Relaxed point defects in Ir3Si5 (P21/c)

Each is one defect in a periodic cell, named by the atoms that it adds and removes. Nearby atoms may have rearranged, and its site needn't be the most stable one. Unless it was free, the lattice is the bulk crystal's, which may come from another functional.

Al in place of one Si atom (AlIr96Si159, charge -1), relaxed in r2SCAN:
256
Lattice="-11.5866 0 10.348 14.1206 0 10.3457 1.267 14.2235 10.3469" pbc="T T T"
Ir -1.69 0.611 2.353
Si 1.293 3.122 3.171
Si 2.591 0.804 3.468
Si -1.765 2.236 4.47
Ir 2.317 2.338 5.236
Si -4.624 0.143 5.964
Si 1.799 0.149 5.964
Si 3.683 4.981 6.114
Ir -0.337 1.328 6.24
Ir 6.092 1.326 6.246
Ir -0.394 5.72 6.314
Si 0.638 3.53 6.664
Si -2.62 1.558 6.951
Si 3.819 1.554 6.951
Ir 2.157 6.496 7.528
Ir -3.583 3.62 7.775
Ir 2.842 3.589 7.822
Si -5.741 0.189 8.236
Si 0.653 0.175 8.229
Si 7.089 0.172 8.227
Si -1.303 3.977 8.347
Si 5.138 3.987 8.345
Si 0.004 6.299 8.635
Si 1.29 8.664 8.572
Ir -6.032 2.379 8.965
Ir 0.429 2.364 8.975
Ir 6.859 2.364 8.973
Si 2.713 1.609 9.223
Si 9.146 1.61 9.223
Al -3.664 1.627 9.257
Ir -0.982 8.436 9.278
Si 1.433 12.097 9.408
Si -4.341 4.831 9.631
Si 2.086 4.871 9.642
Si 8.515 4.874 9.643
Si -3.125 7.25 9.556
Si 3.308 7.256 9.56
Si -7.37 0.897 10.257
Si -0.976 0.904 10.274
Si 5.481 0.89 10.259
Si 11.91 0.89 10.258
Ir 2.795 9.447 10.288
Ir -6.697 4.779 10.408
Ir -0.264 4.771 10.408
Ir 6.162 4.774 10.408
Si -0.78 6.96 11.133
Si 5.649 6.963 11.136
Si 0.441 9.345 11.054
Si -5.309 2.122 11.279
Si 1.099 2.117 11.294
Si 7.531 2.123 11.292
Ir -2.916 5.777 11.412
Ir 3.511 5.781 11.417
Ir 9.938 5.783 11.414
Ir -9.413 1.401 11.503
Ir 3.445 1.398 11.498
Ir 9.871 1.397 11.496
Si -0.185 12.609 11.477
Ir -2.97 1.404 11.587
Ir 2.101 11.857 11.726
Si -8.358 3.579 11.834
Si -1.934 3.581 11.841
Si 4.49 3.579 11.835
Si 10.917 3.58 11.833
Si -5.185 5.549 12.118
Si 1.239 5.553 12.124
Si 7.668 5.555 12.124
Si -3.905 7.909 12.053
Si 2.522 7.914 12.056
Si 8.95 7.917 12.054
Si -2.608 10.229 12.352
Si 3.821 10.233 12.35
Si 1.871 14.048 12.473
Ir -6.85 0.613 12.704
Ir -0.411 0.61 12.721
Ir 6.005 0.613 12.7
Ir -0.311 10.629 12.875
Ir 6.116 10.632 12.874
Ir -6.16 3.516 12.991
Ir 0.266 3.519 12.999
Ir 6.687 3.521 12.993
Ir 13.115 3.519 12.994
Ir -6.05 7.726 13.17
Ir 0.374 7.723 13.167
Ir 6.802 7.726 13.166
Si -8.342 6.937 13.398
Si -1.92 6.931 13.394
Si 4.509 6.937 13.397
Si 10.934 6.94 13.394
Si -3.858 3.095 13.514
Si 2.562 3.12 13.518
Si 8.984 3.121 13.515
Si -1.288 12.664 13.749
Si 5.14 12.668 13.742
Si 3.86 0.803 13.815
Si 10.282 0.799 13.811
Si -2.555 0.788 13.852
Si -4.536 10.689 14.035
Si 1.89 10.691 14.033
Si 8.314 10.693 14.028
Ir -8.571 4.745 14.143
Ir 4.28 4.746 14.145
Ir 10.708 4.747 14.135
Ir -2.146 4.744 14.15
Si -6.281 5.493 14.391
Si 0.137 5.498 14.396
Si 6.567 5.5 14.393
Si 12.994 5.501 14.39
Ir -3.491 8.507 14.371
Ir 2.935 8.511 14.372
Ir 9.36 8.515 14.368
Ir -3.559 12.89 14.45
Ir 2.868 12.893 14.453
Si -7.577 9.237 14.581
Si -1.152 9.235 14.58
Si 5.276 9.239 14.58
Si 0.729 14.073 14.734
Si 7.158 14.071 14.736
Si -6.915 2.235 14.812
Si -0.486 2.236 14.821
Si 5.938 2.237 14.815
Si -9.947 6.22 15.429
Si -3.526 6.216 15.432
Si 2.902 6.218 15.432
Si 9.328 6.22 15.426
Ir -6.205 11.884 15.465
Ir 0.221 11.881 15.458
Ir 6.641 11.884 15.462
Ir -2.839 2.337 15.599
Ir 3.584 2.336 15.583
Ir 10.003 2.333 15.566
Si -5.53 8 15.611
Si 0.897 8.001 15.611
Si 7.324 8.005 15.61
Si 13.752 8.007 15.609
Si -2.135 11.981 16.231
Si 4.289 11.986 16.229
Si 10.725 11.98 16.234
Si -3.357 0.146 16.319
Si 3.075 0.147 16.312
Si 11.387 5.002 16.448
Si -1.478 4.98 16.465
Si 4.952 4.985 16.463
Ir 0.937 1.327 16.597
Ir 7.356 1.329 16.587
Si -9.194 8.722 16.649
Si -2.768 8.715 16.647
Si 3.659 8.723 16.648
Si 10.083 8.726 16.646
Ir -5.563 5.707 16.671
Ir 0.864 5.708 16.672
Ir 7.287 5.717 16.666
Ir -6.908 9.474 16.9
Ir -0.48 9.472 16.897
Ir 5.944 9.478 16.898
Ir 12.372 9.479 16.896
Si -4.515 3.529 17.013
Si 1.91 3.529 17.01
Si 8.336 3.53 17.017
Si -6.471 13.422 17.235
Si -0.056 13.419 17.225
Si 6.367 13.417 17.23
Si -1.333 1.555 17.307
Si 5.092 1.558 17.302
Si -5.186 11.098 17.531
Si 1.238 11.101 17.527
Si 7.667 11.098 17.525
Si -7.137 7.282 17.646
Si -0.711 7.282 17.646
Si 5.718 7.286 17.647
Si 12.143 7.286 17.641
Ir -3.004 6.493 17.876
Ir 3.422 6.498 17.875
Ir 9.844 6.513 17.862
Ir -2.891 10.684 18.047
Ir 3.536 10.703 18.049
Ir -9.314 10.7 18.052
Ir 9.964 10.702 18.051
Ir -2.315 3.59 18.175
Ir 4.107 3.593 18.167
Ir -2.196 13.571 18.314
Ir 4.22 13.609 18.342
Ir 10.651 13.607 18.345
Si 1.934 0.171 18.575
Si -0.02 3.988 18.695
Si 6.4 3.999 18.686
Si -3.87 8.662 18.92
Si 2.556 8.668 18.918
Si 8.984 8.666 18.917
Si -5.152 6.305 18.987
Si 1.276 6.306 18.988
Si 7.707 6.309 18.986
Si -7.115 10.642 19.211
Si -0.696 10.644 19.208
Si 5.733 10.642 19.208
Si 12.163 10.639 19.209
Ir 1.701 2.364 19.32
Ir -6.067 12.822 19.545
Ir 0.355 12.82 19.547
Ir 6.782 12.822 19.545
Ir 13.212 12.82 19.546
Si 3.988 1.613 19.571
Ir -6.142 8.437 19.628
Ir 0.286 8.439 19.626
Ir 6.712 8.443 19.627
Si -3.722 12.101 19.743
Si 2.692 12.098 19.754
Si 9.122 12.096 19.753
Si -1.852 7.258 19.907
Si 4.577 7.26 19.908
Si 3.357 4.874 19.99
Ir -2.365 9.448 20.635
Ir 4.061 9.45 20.634
Ir 10.491 9.444 20.634
Ir 1.004 4.774 20.756
Si -8.104 13.331 20.788
Si 4.742 13.33 20.785
Si 11.173 13.328 20.786
Si -1.692 13.364 20.775
Si 8.139 9.348 21.401
Si -4.717 9.353 21.4
Si 1.709 9.351 21.401
Si 0.49 6.964 21.482
Si 6.919 6.965 21.483
Si 2.37 2.123 21.64
Ir 4.778 5.785 21.764
Si -5.34 12.617 21.82
Si 1.08 12.617 21.823
Si 7.507 12.61 21.822
Ir -3.058 11.865 22.068
Ir 3.367 11.857 22.073
Ir 9.792 11.854 22.07
Si 3.79 7.917 22.403
Si 2.509 5.555 22.472
Si -1.34 10.238 22.695
Si 5.088 10.233 22.697
Si -3.285 14.048 22.838
Si 3.141 14.047 22.823
Si 9.565 14.046 22.819
Ir 0.956 10.633 23.224
Ir 7.384 10.63 23.223
Ir 1.642 7.728 23.514
Si -0.017 12.663 24.1
Si 6.411 12.666 24.096
Si 3.158 10.693 24.381
Ir 4.204 8.514 24.718
Ir -2.289 12.884 24.816
Ir 4.141 12.892 24.802
Si 0.114 9.238 24.927
Si 2.007 14.073 25.089
Si 8.428 14.074 25.083
Ir 1.491 11.885 25.812
Si 5.565 11.986 26.58
Si 1.213 13.417 27.58
Si 2.51 11.097 27.875
Ir 5.493 13.607 28.69

One interstitial H atom (HIr48Si80, charge +1), loosely relaxed in r2SCAN:
129
Lattice="-5.1598 0 10.3474 -12.8536 0 0.0011 0 -14.2235 0" pbc="T T T"
Ir -7.951 -9.451 0.06
Ir -1.528 -9.457 0.059
Si -10.642 -0.898 0.078
Si -4.213 -0.905 0.084
Si -7.242 -4.877 0.7
Si -0.817 -4.878 0.7
Si -8.467 -7.26 0.786
Si -2.041 -7.264 0.784
Si -13.025 -12.105 0.929
Si -6.582 -12.105 0.944
Ir -10.674 -12.823 1.145
Ir -4.247 -12.832 1.145
Ir -10.603 -8.449 1.066
Ir -4.173 -8.448 1.067
Si -7.877 -1.622 1.119
Si -1.451 -1.621 1.118
Ir -12.02 -2.37 1.37
Ir -5.595 -2.378 1.369
Si -3.198 -10.651 1.482
Si -9.603 -10.647 1.468
Si -11.591 -6.312 1.704
Si -5.163 -6.313 1.703
Si -12.879 -8.668 1.771
Si -6.443 -8.67 1.778
Si -10.293 -3.998 1.993
Si -3.866 -4.001 1.995
Si -12.252 -0.18 2.114
Si -5.825 -0.187 2.114
Ir -1.691 -13.611 2.349
Ir -8.116 -13.612 2.35
Ir -8 -3.602 2.521
Ir -1.571 -3.6 2.522
Ir -13.85 -10.71 2.64
Ir -7.428 -10.707 2.64
Ir -13.738 -6.506 2.817
Ir -7.311 -6.505 2.817
Si -9.604 -7.295 3.047
Si -3.177 -7.297 3.048
Si -11.522 -11.086 3.063
Si -5.133 -11.108 3.159
Si -8.98 -1.572 3.389
Si -2.558 -1.572 3.386
Si -10.256 -13.444 3.452
Si -3.851 -13.434 3.456
Si -12.228 -3.542 3.677
Si -5.801 -3.544 3.677
Ir -9.83 -9.49 3.799
Ir -3.404 -9.492 3.798
Si -13.976 -8.731 4.047
Si -7.548 -8.725 4.045
Ir -11.179 -5.722 4.02
Ir -4.752 -5.723 4.019
Ir -11.254 -1.336 4.098
Ir -4.827 -1.339 4.097
Si -8.84 -4.993 4.227
Si -2.415 -4.994 4.226
Si -14.668 -11.996 4.433
Si -13.399 -0.168 4.367
Si -6.963 -0.16 4.379
Si -8.176 -11.988 4.458
Si -11.212 -8.009 5.081
Si -4.786 -8.012 5.082
Ir -13.9 -2.342 5.106
Ir -7.474 -2.347 5.103
Ir -10.545 -11.898 5.214
Ir -4.126 -11.899 5.229
H -12.285 -11.665 5.169
Si -13.218 -6.222 5.257
Si -6.789 -6.225 5.259
Si -9.822 -2.261 5.87
Si -3.401 -2.253 5.87
Si -11.037 -14.108 5.964
Si -4.628 -14.09 5.955
Si -15.589 -9.24 6.116
Si -9.16 -9.235 6.112
Ir -13.184 -12.893 6.22
Ir -6.764 -12.906 6.234
Ir -13.249 -8.511 6.322
Ir -6.826 -8.516 6.321
Si -10.453 -5.509 6.294
Si -4.028 -5.507 6.294
Ir -8.171 -4.751 6.545
Ir -14.598 -4.749 6.546
Si -5.787 -10.7 6.655
Si -12.208 -10.635 6.779
Si -15.464 -12.67 6.94
Si -9.03 -12.677 6.944
Si -14.172 -0.815 6.874
Si -7.747 -0.819 6.873
Si -12.871 -3.134 7.167
Si -6.446 -3.131 7.167
Si -14.829 -6.941 7.294
Si -8.399 -6.941 7.295
Ir -10.692 -7.735 7.526
Ir -4.266 -7.735 7.524
Ir -10.579 -3.529 7.694
Ir -4.152 -3.526 7.694
Ir -16.44 -10.639 7.814
Ir -10.011 -10.64 7.81
Ir -16.317 -0.617 7.984
Ir -9.895 -0.622 7.99
Si -12.186 -14.057 8.22
Si -5.763 -14.057 8.215
Si -7.709 -10.233 8.337
Si -14.175 -10.241 8.388
Si -12.841 -7.914 8.639
Si -6.413 -7.921 8.637
Si -11.557 -5.561 8.567
Si -5.131 -5.561 8.564
Si -14.806 -3.585 8.854
Si -8.379 -3.589 8.854
Ir -12.417 -11.863 8.968
Ir -5.993 -11.865 8.962
Si -16.566 -12.623 9.215
Si -10.13 -12.624 9.219
Ir -13.761 -1.399 9.191
Ir -7.336 -1.406 9.19
Ir -13.831 -5.788 9.275
Ir -7.401 -5.791 9.274
Si -11.423 -2.14 9.399
Si -4.997 -2.136 9.396
Si -17.194 -9.354 9.636
Si -10.753 -9.35 9.641
Si -15.966 -6.97 9.557
Si -9.535 -6.971 9.557
Si -7.374 -13.341 10.248
Si -13.797 -13.342 10.258
Ir -16.479 -4.781 10.279
Ir -10.051 -4.784 10.278

One interstitial H atom (HIr48Si80, charge -1), loosely relaxed in r2SCAN:
129
Lattice="-5.1598 0 10.3474 -12.8536 0 0.0011 0 -14.2235 0" pbc="T T T"
Ir -7.957 -9.444 0.067
Ir -1.54 -9.437 0.068
Si -4.239 -0.88 0.086
Si -10.555 -0.979 0.213
Si -7.264 -4.858 0.705
Si -0.823 -4.851 0.712
Si -8.48 -7.256 0.792
Si -2.051 -7.248 0.794
Si -6.582 -12.077 0.949
Si -13.004 -12.111 0.96
Ir -10.613 -8.45 1.073
Ir -4.184 -8.43 1.071
Si -7.99 -1.594 1.132
Si -1.495 -1.619 1.125
Ir -10.664 -12.824 1.169
Ir -4.247 -12.813 1.151
Ir -12.11 -2.422 1.353
Ir -5.62 -2.349 1.369
Si -9.618 -10.646 1.495
Si -3.204 -10.634 1.49
H -9.669 -1.37 1.514
Si -11.61 -6.322 1.712
Si -5.181 -6.297 1.712
Si -12.886 -8.67 1.782
Si -6.456 -8.651 1.781
Si -10.332 -4.013 2.043
Si -3.902 -3.972 2.004
Si -12.259 -0.202 2.099
Si -5.828 -0.165 2.125
Ir -1.695 -13.607 2.356
Ir -8.065 -13.535 2.389
Ir -8.007 -3.599 2.536
Ir -1.617 -3.608 2.543
Ir -13.86 -10.704 2.649
Ir -7.422 -10.673 2.656
Ir -13.755 -6.503 2.83
Ir -7.327 -6.495 2.827
Si -9.618 -7.29 3.053
Si -3.194 -7.283 3.055
Si -11.56 -11.113 3.168
Si -5.134 -11.098 3.174
Si -9.003 -1.534 3.343
Si -2.565 -1.559 3.402
Si -10.256 -13.426 3.47
Si -3.848 -13.42 3.468
Si -12.25 -3.541 3.683
Si -5.821 -3.524 3.678
Ir -9.844 -9.48 3.801
Ir -3.415 -9.477 3.803
Ir -11.198 -5.725 4.028
Ir -4.774 -5.717 4.032
Si -13.986 -8.724 4.053
Si -7.562 -8.711 4.056
Ir -11.271 -1.332 4.095
Ir -4.832 -1.325 4.114
Si -8.856 -4.983 4.235
Si -2.438 -4.991 4.244
Si -13.393 -0.15 4.379
Si -6.962 -0.137 4.393
Si -14.619 -11.987 4.466
Si -8.176 -11.978 4.47
Si -11.226 -8.009 5.089
Si -4.798 -8.004 5.092
Ir -13.911 -2.339 5.112
Ir -7.493 -2.323 5.105
Ir -10.536 -11.889 5.238
Ir -4.115 -11.888 5.241
Si -13.235 -6.22 5.269
Si -6.806 -6.217 5.268
Si -9.837 -2.235 5.869
Si -3.405 -2.241 5.889
Si -11.058 -14.077 5.953
Si -4.624 -14.078 5.975
Si -15.6 -9.241 6.122
Si -9.174 -9.24 6.118
Ir -13.192 -12.89 6.235
Ir -6.756 -12.891 6.256
Ir -13.262 -8.514 6.33
Ir -6.836 -8.506 6.333
Si -10.468 -5.499 6.299
Si -4.042 -5.499 6.308
Ir -14.613 -4.747 6.557
Ir -8.184 -4.74 6.551
Si -12.211 -10.695 6.668
Si -5.784 -10.69 6.673
Si -14.191 -0.795 6.873
Si -7.757 -0.799 6.878
Si -15.462 -12.67 6.956
Si -9.034 -12.667 6.951
Si -12.897 -3.104 7.192
Si -6.462 -3.115 7.173
Si -14.838 -6.939 7.302
Si -8.41 -6.931 7.304
Ir -10.7 -7.726 7.529
Ir -4.277 -7.732 7.531
Ir -10.591 -3.517 7.694
Ir -4.167 -3.519 7.71
Ir -16.437 -10.636 7.827
Ir -10.012 -10.632 7.825
Ir -16.33 -0.616 8.01
Ir -9.905 -0.612 7.987
Si -12.194 -14.046 8.212
Si -5.764 -14.044 8.24
Si -14.142 -10.234 8.352
Si -7.715 -10.234 8.351
Si -12.847 -7.915 8.643
Si -6.424 -7.908 8.646
Si -5.141 -5.554 8.58
Si -11.573 -5.55 8.566
Si -14.822 -3.582 8.882
Si -8.397 -3.573 8.856
Ir -12.417 -11.858 8.976
Ir -5.98 -11.849 8.99
Si -16.551 -12.63 9.236
Si -10.139 -12.617 9.223
Ir -13.74 -1.423 9.154
Ir -7.359 -1.388 9.196
Ir -13.841 -5.787 9.279
Ir -7.413 -5.774 9.284
Si -11.431 -2.129 9.408
Si -5.005 -2.098 9.399
Si -17.202 -9.363 9.648
Si -10.767 -9.348 9.644
Si -15.974 -6.978 9.562
Si -9.551 -6.955 9.562
Si -13.781 -13.349 10.272
Si -7.373 -13.324 10.263
Ir -16.486 -4.801 10.29
Ir -10.075 -4.77 10.284

One interstitial H atom (HIr48Si80, atomic moments summing to 0.7 μB), loosely relaxed in r2SCAN:
129
Lattice="-5.1598 0 10.3474 -12.8536 0 0.0011 0 -14.2235 0" pbc="T T T"
Ir -7.957 -9.446 0.067
Ir -1.539 -9.439 0.068
Si -4.239 -0.882 0.086
Si -10.571 -0.956 0.189
Si -7.259 -4.867 0.705
Si -0.825 -4.856 0.716
Si -8.478 -7.259 0.792
Si -2.05 -7.25 0.791
Si -6.583 -12.075 0.945
Si -13.007 -12.106 0.957
Ir -10.613 -8.449 1.073
Ir -4.181 -8.432 1.074
Si -7.984 -1.6 1.134
Si -1.489 -1.61 1.125
Ir -10.664 -12.826 1.167
Ir -4.247 -12.815 1.15
Ir -12.1 -2.413 1.36
Ir -5.628 -2.358 1.373
Si -9.62 -10.646 1.493
Si -3.205 -10.636 1.49
H -9.685 -1.411 1.537
Si -11.606 -6.322 1.709
Si -5.179 -6.3 1.712
Si -12.884 -8.671 1.783
Si -6.454 -8.654 1.782
Si -10.331 -4.028 2.044
Si -3.897 -3.975 2.003
Si -12.261 -0.195 2.106
Si -5.825 -0.165 2.119
Ir -1.696 -13.606 2.357
Ir -8.064 -13.544 2.386
Ir -8.008 -3.61 2.533
Ir -1.61 -3.601 2.539
Ir -13.859 -10.703 2.649
Ir -7.423 -10.677 2.656
Ir -13.752 -6.497 2.823
Ir -7.326 -6.497 2.826
Si -9.616 -7.291 3.054
Si -3.191 -7.285 3.056
Si -11.562 -11.111 3.168
Si -5.134 -11.097 3.174
Si -9.005 -1.541 3.341
Si -2.571 -1.559 3.397
Si -10.256 -13.421 3.471
Si -3.848 -13.417 3.468
Si -12.257 -3.54 3.688
Si -5.812 -3.532 3.681
Ir -9.846 -9.481 3.803
Ir -3.413 -9.479 3.803
Ir -11.195 -5.718 4.027
Ir -4.769 -5.716 4.032
Si -13.986 -8.722 4.053
Si -7.561 -8.715 4.056
Ir -11.271 -1.33 4.1
Ir -4.844 -1.329 4.106
Si -8.85 -4.988 4.238
Si -2.436 -4.99 4.239
Si -13.395 -0.146 4.384
Si -6.967 -0.14 4.396
Si -14.618 -11.984 4.467
Si -8.181 -11.978 4.467
Si -11.224 -8.006 5.09
Si -4.796 -8.006 5.092
Ir -13.918 -2.333 5.112
Ir -7.496 -2.336 5.101
Ir -10.537 -11.887 5.24
Ir -4.115 -11.889 5.242
Si -13.231 -6.22 5.266
Si -6.802 -6.218 5.269
Si -9.843 -2.232 5.879
Si -3.413 -2.236 5.89
Si -11.056 -14.074 5.956
Si -4.627 -14.078 5.97
Si -15.598 -9.24 6.123
Si -9.172 -9.239 6.119
Ir -13.191 -12.892 6.241
Ir -6.76 -12.894 6.255
Ir -13.261 -8.511 6.329
Ir -6.835 -8.506 6.332
Si -10.465 -5.502 6.3
Si -4.04 -5.497 6.306
Ir -14.608 -4.744 6.552
Ir -8.182 -4.735 6.552
Si -12.214 -10.692 6.668
Si -5.785 -10.69 6.671
Si -14.193 -0.795 6.874
Si -7.756 -0.803 6.877
Si -15.462 -12.667 6.958
Si -9.035 -12.665 6.955
Si -12.893 -3.101 7.189
Si -6.466 -3.113 7.185
Si -14.836 -6.937 7.301
Si -8.408 -6.931 7.302
Ir -10.698 -7.724 7.53
Ir -4.275 -7.727 7.533
Ir -10.591 -3.52 7.696
Ir -4.168 -3.518 7.709
Ir -16.438 -10.633 7.827
Ir -10.013 -10.629 7.824
Ir -16.334 -0.619 8.01
Ir -9.905 -0.613 7.986
Si -12.194 -14.045 8.216
Si -5.767 -14.043 8.239
Si -14.144 -10.233 8.352
Si -7.716 -10.231 8.351
Si -12.846 -7.917 8.643
Si -6.423 -7.91 8.646
Si -11.572 -5.553 8.566
Si -5.139 -5.555 8.576
Si -14.82 -3.581 8.863
Si -8.397 -3.573 8.866
Ir -12.418 -11.857 8.973
Ir -5.983 -11.849 8.987
Si -16.555 -12.624 9.234
Si -10.138 -12.613 9.223
Ir -13.744 -1.421 9.159
Ir -7.358 -1.391 9.196
Ir -13.841 -5.785 9.281
Ir -7.412 -5.77 9.281
Si -11.428 -2.13 9.405
Si -5.007 -2.103 9.402
Si -17.201 -9.361 9.647
Si -10.766 -9.347 9.644
Si -15.973 -6.973 9.564
Si -9.548 -6.956 9.566
Si -13.784 -13.341 10.27
Si -7.376 -13.323 10.262
Ir -16.483 -4.786 10.291
Ir -10.074 -4.768 10.284

One interstitial H atom (HIr48Si80, charge +1), relaxed in HSE06:
129
Lattice="-5.1598 0 10.3474 -12.8536 0 0.0011 0 -14.2235 0" pbc="T T T"
Ir -7.952 -9.451 0.066
Ir -1.53 -9.457 0.068
Si -10.636 -0.909 0.086
Si -4.207 -0.916 0.092
Si -7.24 -4.863 0.691
Si -0.814 -4.865 0.691
Si -8.466 -7.254 0.787
Si -2.04 -7.259 0.785
Si -13.025 -12.099 0.928
Si -6.582 -12.097 0.943
Ir -10.675 -12.83 1.144
Ir -4.248 -12.84 1.145
Ir -10.599 -8.454 1.068
Ir -4.169 -8.453 1.07
Si -7.878 -1.62 1.116
Si -1.452 -1.619 1.115
Ir -12.022 -2.378 1.373
Ir -5.597 -2.385 1.373
Si -9.6 -10.66 1.464
Si -3.196 -10.664 1.483
Si -11.589 -6.311 1.701
Si -5.162 -6.313 1.7
Si -12.874 -8.671 1.774
Si -6.438 -8.673 1.781
Si -10.281 -3.993 1.976
Si -3.854 -3.995 1.978
Si -12.259 -0.181 2.111
Si -5.832 -0.188 2.109
Ir -8.121 -13.607 2.346
Ir -1.697 -13.607 2.345
Ir -7.992 -3.602 2.519
Ir -1.564 -3.601 2.519
Ir -13.851 -10.712 2.645
Ir -7.433 -10.707 2.642
Ir -13.733 -6.501 2.82
Ir -7.306 -6.5 2.82
Si -11.527 -11.081 3.075
Si -9.597 -7.296 3.05
Si -3.17 -7.299 3.052
Si -5.144 -11.101 3.177
Si -8.985 -1.575 3.384
Si -2.563 -1.575 3.382
Si -10.258 -13.442 3.455
Si -3.853 -13.435 3.458
Si -12.226 -3.554 3.677
Si -5.8 -3.557 3.678
Ir -9.827 -9.497 3.794
Ir -3.401 -9.501 3.795
Si -13.975 -8.727 4.048
Si -7.545 -8.722 4.048
Ir -11.177 -5.729 4.019
Ir -4.751 -5.73 4.018
Ir -11.257 -1.34 4.094
Ir -4.831 -1.345 4.091
Si -8.841 -4.984 4.227
Si -2.416 -4.985 4.226
Si -14.67 -11.987 4.442
Si -13.399 -0.161 4.368
Si -6.964 -0.154 4.378
Si -8.176 -11.976 4.465
Si -11.217 -8.019 5.072
Si -4.792 -8.023 5.074
Ir -13.897 -2.342 5.098
Ir -7.471 -2.347 5.095
Ir -10.543 -11.896 5.22
Ir -4.128 -11.9 5.235
H -12.322 -11.613 5.188
Si -13.212 -6.21 5.264
Si -6.784 -6.215 5.266
Si -9.82 -2.275 5.861
Si -3.399 -2.267 5.861
Si -11.037 -14.112 5.965
Si -4.627 -14.098 5.955
Si -15.589 -9.249 6.116
Si -9.16 -9.244 6.111
Ir -13.182 -12.89 6.232
Ir -6.76 -12.902 6.239
Ir -13.251 -8.502 6.32
Ir -6.828 -8.511 6.321
Si -10.455 -5.511 6.29
Si -4.03 -5.51 6.29
Ir -14.602 -4.741 6.548
Ir -8.174 -4.744 6.548
Si -5.788 -10.689 6.653
Si -12.206 -10.613 6.792
Si -15.462 -12.669 6.944
Si -9.025 -12.675 6.948
Si -14.171 -0.818 6.872
Si -7.745 -0.82 6.871
Si -12.859 -3.141 7.15
Si -6.433 -3.138 7.15
Si -14.837 -6.939 7.289
Si -8.406 -6.94 7.29
Ir -10.697 -7.74 7.521
Ir -4.272 -7.741 7.52
Ir -10.572 -3.529 7.693
Ir -4.145 -3.526 7.692
Ir -16.448 -10.641 7.815
Ir -10.015 -10.641 7.812
Ir -16.312 -0.623 7.988
Ir -9.889 -0.627 7.994
Si -12.178 -14.057 8.226
Si -5.755 -14.057 8.22
Si -14.192 -10.248 8.41
Si -7.719 -10.239 8.354
Si -12.843 -7.914 8.64
Si -6.415 -7.922 8.64
Si -11.562 -5.558 8.562
Si -5.136 -5.558 8.56
Si -14.806 -3.573 8.854
Si -8.378 -3.577 8.855
Ir -12.415 -11.856 8.964
Ir -5.99 -11.859 8.959
Si -16.564 -12.626 9.218
Si -10.128 -12.627 9.222
Ir -13.759 -1.393 9.191
Ir -7.335 -1.399 9.19
Ir -13.834 -5.784 9.27
Ir -7.405 -5.787 9.269
Si -11.423 -2.149 9.4
Si -4.997 -2.146 9.397
Si -17.197 -9.369 9.643
Si -10.754 -9.364 9.649
Si -15.967 -6.976 9.555
Si -9.536 -6.977 9.555
Si -13.801 -13.333 10.25
Si -7.379 -13.331 10.241
Ir -16.476 -4.782 10.271
Ir -10.048 -4.785 10.271
